Relaxed surfaces of RbAc3Pt8 (R3m)

Miller indices refer to the conventional cell with roughly a = 5.7 Å, c = 27.7 Å. A slab's termination, or an adsorbate's site, needn't be the most stable one. Unless it was free, the lattice is the bulk crystal's, which may come from another functional.

A (0001) slab (6 Ac, 16 Pt and 2 Rb atoms), relaxed in r2SCAN with the first 12 atoms held:
24
Lattice="5.6299 0 0 -2.815 4.8756 0 0 0 33.7611" pbc="T T F"
Ac 2.815 1.625 12.699
Pt 0 1.6 14.273
Pt -1.429 4.076 14.273
Pt 1.429 4.076 14.273
Ac 2.815 1.625 16.236
Pt 0 0 16.63
Rb 0 3.25 17.131
Pt 1.384 0.799 18.988
Pt 4.246 0.799 18.988
Pt 2.815 3.277 18.988
Ac 0 3.25 20.487
Pt 2.815 1.625 21.225
Rb 0 0 7.531
Pt 2.815 0.029 9.874
Pt 1.432 2.423 9.874
Pt 4.197 2.423 9.874
Ac 0 0 11.207
Pt 0 3.25 12.07
Ac 0 0 21.887
Pt -1.402 2.441 23.443
Pt 1.402 2.441 23.443
Pt 0 4.869 23.443
Ac 0 0 25.49
Pt 0 3.25 25.642

A (11-29) slab (15 Ac, 40 Pt and 5 Rb atoms), relaxed in r2SCAN with the first 21 atoms held:
60
Lattice="9.7513 0 0 -1.6252 12.474 0 0 0 26.1218" pbc="T T F"
Pt 6.528 9.134 11.142
Ac 0 5.203 11.351
Pt 3.25 5.493 11.618
Rb 6.501 5.862 11.957
Pt -0.025 1.853 12.094
Pt -0.826 8.197 12.161
Pt 4.05 8.166 12.195
Ac 1.625 10.238 12.157
Pt 4.876 10.781 12.657
Pt 2.45 0.885 13.145
Pt 7.326 0.914 13.113
Ac 8.126 11.262 13.1
Pt 1.652 7.228 13.214
Ac 4.876 3.298 13.423
Pt 8.126 3.588 13.69
Rb 1.625 3.956 14.028
Pt 4.05 6.291 14.233
Ac 6.501 8.332 14.229
Pt 3.225 12.421 14.165
Pt 8.925 6.26 14.267
Pt 0 8.875 14.728
Rb 0.556 8.687 7.339
Pt 1.149 0.123 8.046
Ac 3.444 2.054 7.968
Pt 3.885 12.123 8.289
Pt -0.043 5.598 8.465
Ac -0.307 2.681 8.603
Pt 6.474 2.09 8.671
Pt 2.333 4.683 9.11
Pt 7.208 4.786 9.156
Ac 4.701 7.019 9.332
Pt 1.623 11.142 9.279
Ac 6.596 11.717 9.515
Pt 8.017 7.375 9.67
Pt 4.826 3.806 10.079
Pt 3.998 10.01 10.077
Pt -0.774 10.039 10.173
Pt 1.56 0.231 10.66
Ac 4.981 0.674 11.03
Pt 2.454 2.757 11.06
Pt 7.355 2.798 11.132
Pt 5.655 11.496 15.13
Pt 6.617 5.241 15.34
Ac 3.184 9.29 15.275
Pt 0.818 11.523 15.267
Ac 9.397 1.532 15.676
Pt 3.245 1.692 15.699
Pt 8.116 10.596 16.12
Pt 4.185 4.229 16.205
Pt 9.108 4.597 16.371
Pt 5.009 6.971 16.698
Ac 1.976 6.212 16.768
Pt 5.758 9.51 17.021
Ac 5.122 0.062 17.129
Pt 1.651 3.302 17.122
Pt 0.821 9.282 17.192
Ac 8.138 7.481 17.281
Pt 6.311 12.23 17.617
Rb 6.7 3.666 18.482
Rb -0.368 12.212 18.884

A (10-11) slab (9 Ac, 24 Pt and 3 Rb atoms), relaxed in r2SCAN with the first 12 atoms held:
36
Lattice="5.6299 0 0 -2.815 9.3234 0 0 0 29.4164" pbc="T T F"
Pt 2.815 4.276 12.751
Ac 0 8.687 13.621
Pt 1.384 2.217 13.954
Pt 4.246 2.217 13.954
Pt 2.815 6.758 13.987
Ac 0 5.203 14.237
Pt 0 0.035 15.152
Ac 2.815 4.116 16.08
Pt 0 2.635 16.315
Pt -1.429 7.176 16.351
Pt 1.429 7.176 16.351
Rb 2.815 0.811 16.665
Pt 0.001 3.38 8.314
Ac 2.816 7.873 8.869
Ac 2.816 4.029 8.972
Pt 1.405 1.22 9.242
Pt 4.227 1.218 9.241
Pt 0.007 5.895 9.219
Pt 0 8.429 10.31
Ac 0.001 3.311 11.281
Pt 2.817 1.783 11.539
Pt -1.409 6.318 11.542
Pt 1.41 6.322 11.547
Rb 2.816 9.295 11.913
Pt -0.001 5.1 17.599
Ac -0.001 0.269 18.552
Pt -0.001 7.621 18.67
Pt 1.404 3.041 18.801
Pt 4.224 3.042 18.803
Ac 2.812 6 19.032
Pt 2.816 0.902 19.917
Pt -1.443 7.964 20.895
Pt 1.434 7.962 20.898
Pt 2.811 3.623 21.048
Ac -0.004 5.054 21.065
Rb 0 1.306 22.481
